Relaxed structures: P63mc ZnO(10-10) on Pn-3m Ag2O(100)

4 cells of ZnO(10-10) on 3 of Ag2O(100), with [1-210] along [011]; the film is strained by +3.5% and −3.6% in the plane and −0.2% along its normal. The learned potential PET-MAD placed the film on the substrate, for up to three pairs of terminations. DFT then relaxed up to 6 Å on each side of the interface, with the rest of the substrate held and the rest of the film rigid, and the same atoms of each slab alone.

The interface (60 Ag, 94 O and 64 Zn atoms), relaxed in r2SCAN+rVV10:
218
Lattice="4.7286 4.7286 0 -9.4571 4.7286 0 0 0 57.6" pbc="T T F"
Ag -1.149 1.167 6.92
Ag -5.878 5.896 6.92
Ag -1.149 5.896 6.92
O -2.673 2.689 7.147
O 2.056 2.689 7.147
O -2.673 7.417 7.147
Ag 1.121 1.397 8.418
Ag -6.111 3.624 8.418
Ag -1.382 3.624 8.418
Ag 3.346 3.624 8.418
Ag -3.608 6.126 8.418
Ag 1.121 6.126 8.418
O 0.004 0.011 9.507
O -4.724 4.739 9.507
O 0.004 4.739 9.507
Ag -1.169 1.176 10.738
Ag -3.551 3.559 10.722
Ag 1.177 3.559 10.722
Ag -5.897 5.904 10.738
Ag -1.169 5.904 10.738
Ag -3.551 8.288 10.722
O -2.364 2.364 11.917
O 2.364 2.364 11.917
O -2.364 7.093 11.917
Ag 1.182 1.182 13.099
Ag -5.911 3.546 13.099
Ag -1.182 3.546 13.099
Ag 3.546 3.546 13.099
Ag -3.546 5.911 13.099
Ag 1.182 5.911 13.099
O 0 0 14.281
O -4.729 4.729 14.281
O 0 4.729 14.281
Ag -1.182 1.182 15.463
Ag -3.546 3.546 15.463
Ag 1.182 3.546 15.463
Ag -5.911 5.911 15.463
Ag -1.182 5.911 15.463
Ag -3.546 8.275 15.463
O -2.364 2.364 16.645
O 2.364 2.364 16.645
O -2.364 7.093 16.645
Ag 1.182 1.182 17.828
Ag -5.911 3.546 17.828
Ag -1.182 3.546 17.828
Ag 3.546 3.546 17.828
Ag -3.546 5.911 17.828
Ag 1.182 5.911 17.828
O 0 0 19.01
O -4.729 4.729 19.01
O 0 4.729 19.01
Ag -1.182 1.182 20.192
Ag -3.546 3.546 20.192
Ag 1.182 3.546 20.192
Ag -5.911 5.911 20.192
Ag -1.182 5.911 20.192
Ag -3.546 8.275 20.192
O -2.364 2.364 21.374
O 2.364 2.364 21.374
O -2.364 7.093 21.374
Ag 1.182 1.182 22.556
Ag -5.911 3.546 22.556
Ag -1.182 3.546 22.556
Ag 3.546 3.546 22.556
Ag -3.546 5.911 22.556
Ag 1.182 5.911 22.556
O 0 0 23.738
O -4.729 4.729 23.738
O 0 4.729 23.738
Ag -1.259 1.437 24.754
Ag -3.389 8.305 24.809
Ag 1.481 3.773 24.868
Ag -5.644 6.178 24.872
Ag -3.411 3.729 24.967
Ag -1.005 5.997 24.991
O -2.068 7.35 26.089
O -6.591 7.517 26.084
O -2.177 2.703 26.225
Ag 1.151 1.223 26.265
Ag 3.597 4.488 27.141
Ag 1.088 5.884 27.069
Ag -0.383 3.437 27.22
Ag -5.714 3.983 27.186
Ag -3.416 6.355 27.286
O -0.343 1.266 28.325
Ag -2.979 3.624 28.269
O 1.337 4.05 28.251
Ag -8.162 4.301 28.447
O -4.685 5.236 28.421
Ag -6.753 6.872 28.417
Zn -1.061 1.607 30.114
Zn 1.091 4.178 30.184
O -2.459 2.983 30.286
O -0.294 5.548 30.328
Zn -4.748 5.264 30.384
O -6.127 6.606 30.493
O -3.602 8.829 30.602
Zn -2.22 7.461 30.686
O 0.404 2.526 31.12
O 2.755 4.862 31.098
Zn -4.013 2.214 31.168
O -5.399 3.654 31.237
Zn -1.683 4.535 31.172
O -3.138 5.909 31.237
Zn -5.334 8.193 31.242
Zn -7.71 5.835 31.285
Zn 0.04 2.846 33.042
Zn 2.413 5.21 33.026
O -3.707 1.874 33.097
Zn -5.859 4.042 33.133
O -1.356 4.233 33.103
Zn -3.526 6.376 33.132
O -4.911 7.779 33.135
O -7.267 5.419 33.16
O -0.77 1.291 33.954
Zn -2.893 3.413 33.983
O 1.589 3.668 33.954
Zn -8.839 4.614 33.999
O -4.296 4.813 33.998
Zn -0.53 5.784 33.971
Zn -6.479 6.998 34.004
O -1.941 7.186 33.966
Zn -1.136 1.651 35.87
O -2.534 3.054 35.879
Zn 1.228 4.016 35.87
O -8.445 4.237 35.879
Zn -4.682 5.198 35.87
O -0.17 5.419 35.879
O -6.08 6.601 35.879
Zn -2.318 7.562 35.87
Zn -4.09 2.243 36.775
O 0.421 2.462 36.766
O -5.49 3.644 36.766
Zn -1.726 4.607 36.775
O 2.785 4.826 36.766
Zn -7.636 5.789 36.775
O -3.125 6.008 36.766
Zn -5.272 8.154 36.775
O -3.716 1.872 38.672
Zn 0.046 2.833 38.663
Zn -5.865 4.016 38.663
O -1.352 4.237 38.672
Zn 2.411 5.198 38.663
O -7.263 5.419 38.672
Zn -3.5 6.38 38.663
O -4.898 7.783 38.672
O -0.761 1.279 39.559
Zn -2.908 3.425 39.567
O 1.603 3.644 39.559
Zn -8.819 4.607 39.567
O -4.308 4.826 39.559
Zn -0.543 5.789 39.567
Zn -6.454 6.971 39.567
O -1.943 7.19 39.559
Zn -1.136 1.651 41.455
O -2.534 3.054 41.464
Zn 1.228 4.016 41.455
O -8.445 4.237 41.464
Zn -4.682 5.198 41.455
O -0.17 5.419 41.464
O -6.08 6.601 41.464
Zn -2.318 7.562 41.455
Zn -4.09 2.243 42.36
O 0.421 2.462 42.351
O -5.49 3.644 42.351
Zn -1.726 4.607 42.36
O 2.785 4.826 42.351
Zn -7.636 5.789 42.36
O -3.125 6.008 42.351
Zn -5.272 8.154 42.36
Zn 0.046 2.833 44.247
Zn -5.865 4.016 44.247
Zn 2.411 5.198 44.247
Zn -3.5 6.38 44.247
O -3.716 1.872 44.256
O -1.352 4.237 44.256
O -7.263 5.419 44.256
O -4.898 7.783 44.256
O -0.761 1.279 45.143
O 1.603 3.644 45.143
O -4.308 4.826 45.143
O -1.943 7.19 45.143
Zn -2.908 3.425 45.152
Zn -8.819 4.607 45.152
Zn -0.543 5.789 45.152
Zn -6.454 6.971 45.152
O -2.523 3.045 47.039
O -8.434 4.228 47.039
O -0.159 5.41 47.039
O -6.07 6.592 47.039
Zn -1.122 1.641 47.055
Zn 1.243 4.006 47.055
Zn -4.668 5.188 47.055
Zn -2.304 7.552 47.055
Zn -4.096 2.252 47.879
O 0.424 2.461 47.932
O -5.487 3.643 47.932
Zn -1.732 4.616 47.879
O 2.789 4.825 47.932
Zn -7.642 5.798 47.879
O -3.122 6.008 47.932
Zn -5.278 8.162 47.879
O -3.71 1.865 49.807
O -1.345 4.229 49.807
O -7.256 5.411 49.807
O -4.892 7.775 49.807
Zn 0.049 2.84 49.909
Zn -5.862 4.022 49.909
Zn 2.413 5.204 49.909
Zn -3.498 6.386 49.909
Zn -3.023 3.542 50.396
Zn -8.934 4.724 50.396
Zn -0.659 5.907 50.396
Zn -6.57 7.089 50.396
O -0.772 1.295 50.677
O 1.593 3.659 50.677
O -4.318 4.841 50.677
O -1.954 7.205 50.677

The strained slab of P63mc ZnO(10-10) alone (64 O and 64 Zn atoms), relaxed in r2SCAN+rVV10:
128
Lattice="4.7286 4.7286 0 -9.4571 4.7286 0 0 0 33.6" pbc="T T F"
O -2.554 3.077 6.635
O -8.465 4.259 6.635
O -0.189 5.441 6.636
O -6.099 6.622 6.637
Zn -1.259 1.778 6.917
Zn 1.105 4.142 6.917
Zn -4.805 5.324 6.915
Zn -2.441 7.688 6.916
Zn -4.097 2.257 7.403
Zn -1.733 4.621 7.403
Zn -7.644 5.803 7.403
Zn -5.279 8.168 7.403
O 0.419 2.464 7.505
O -5.491 3.646 7.505
O 2.784 4.83 7.506
O -3.127 6.01 7.505
O -3.723 1.879 9.379
Zn 0.031 2.851 9.433
Zn -5.88 4.033 9.433
O -1.358 4.243 9.379
Zn 2.395 5.215 9.433
O -7.269 5.425 9.379
Zn -3.515 6.397 9.433
O -4.905 7.79 9.378
O -0.762 1.281 10.273
Zn -2.905 3.424 10.256
O 1.602 3.645 10.273
Zn -8.816 4.606 10.256
O -4.308 4.827 10.273
Zn -0.54 5.788 10.256
Zn -6.451 6.97 10.256
O -1.944 7.191 10.273
Zn -1.144 1.659 12.159
O -2.542 3.062 12.168
Zn 1.22 4.023 12.159
O -8.453 4.244 12.168
Zn -4.691 5.205 12.159
O -0.178 5.426 12.168
O -6.089 6.608 12.168
Zn -2.326 7.569 12.159
Zn -4.098 2.25 13.064
O 0.413 2.469 13.055
O -5.498 3.651 13.055
Zn -1.734 4.615 13.064
O 2.777 4.833 13.055
Zn -7.645 5.797 13.064
O -3.134 6.015 13.055
Zn -5.281 8.161 13.064
O -3.725 1.88 14.961
Zn 0.038 2.841 14.952
Zn -5.873 4.023 14.952
O -1.36 4.244 14.961
Zn 2.402 5.205 14.952
O -7.271 5.426 14.961
Zn -3.509 6.387 14.952
O -4.907 7.79 14.961
O -0.77 1.287 15.848
O 1.595 3.651 15.848
O -4.316 4.833 15.848
O -1.952 7.197 15.848
Zn -2.916 3.433 15.856
Zn -8.827 4.615 15.856
Zn -0.552 5.797 15.856
Zn -6.463 6.979 15.856
Zn -1.144 1.659 17.744
Zn 1.22 4.023 17.744
Zn -4.691 5.205 17.744
Zn -2.326 7.569 17.744
O -2.542 3.062 17.753
O -8.453 4.244 17.753
O -0.178 5.426 17.753
O -6.089 6.608 17.753
Zn -4.098 2.25 18.649
O 0.413 2.469 18.64
O -5.498 3.651 18.64
Zn -1.734 4.615 18.649
O 2.777 4.833 18.64
Zn -7.645 5.797 18.649
O -3.134 6.015 18.64
Zn -5.281 8.161 18.649
O -3.725 1.88 20.545
Zn 0.038 2.841 20.536
Zn -5.873 4.023 20.536
O -1.36 4.244 20.545
Zn 2.402 5.205 20.536
O -7.271 5.426 20.545
Zn -3.509 6.387 20.536
O -4.907 7.79 20.545
O -0.77 1.287 21.432
Zn -2.916 3.433 21.441
O 1.595 3.651 21.432
Zn -8.827 4.615 21.441
O -4.316 4.833 21.432
Zn -0.552 5.797 21.441
Zn -6.463 6.979 21.441
O -1.952 7.197 21.432
Zn -1.13 1.649 23.344
O -2.532 3.053 23.328
Zn 1.234 4.013 23.344
O -8.443 4.235 23.328
Zn -4.677 5.195 23.344
O -0.168 5.417 23.328
O -6.078 6.599 23.328
Zn -2.312 7.56 23.344
Zn -4.104 2.259 24.168
O 0.416 2.469 24.221
O -5.495 3.651 24.221
Zn -1.74 4.623 24.168
O 2.78 4.833 24.221
Zn -7.651 5.806 24.168
O -3.131 6.015 24.221
Zn -5.286 8.17 24.168
O -3.718 1.872 26.096
O -1.354 4.236 26.096
O -7.265 5.418 26.096
O -4.9 7.783 26.096
Zn 0.04 2.847 26.198
Zn -5.871 4.029 26.198
Zn 2.404 5.211 26.198
Zn -3.506 6.394 26.198
Zn -3.032 3.55 26.685
Zn -8.942 4.732 26.685
Zn -0.667 5.914 26.685
Zn -6.578 7.096 26.685
O -0.78 1.302 26.965
O 1.584 3.667 26.965
O -4.327 4.849 26.965
O -1.962 7.213 26.965
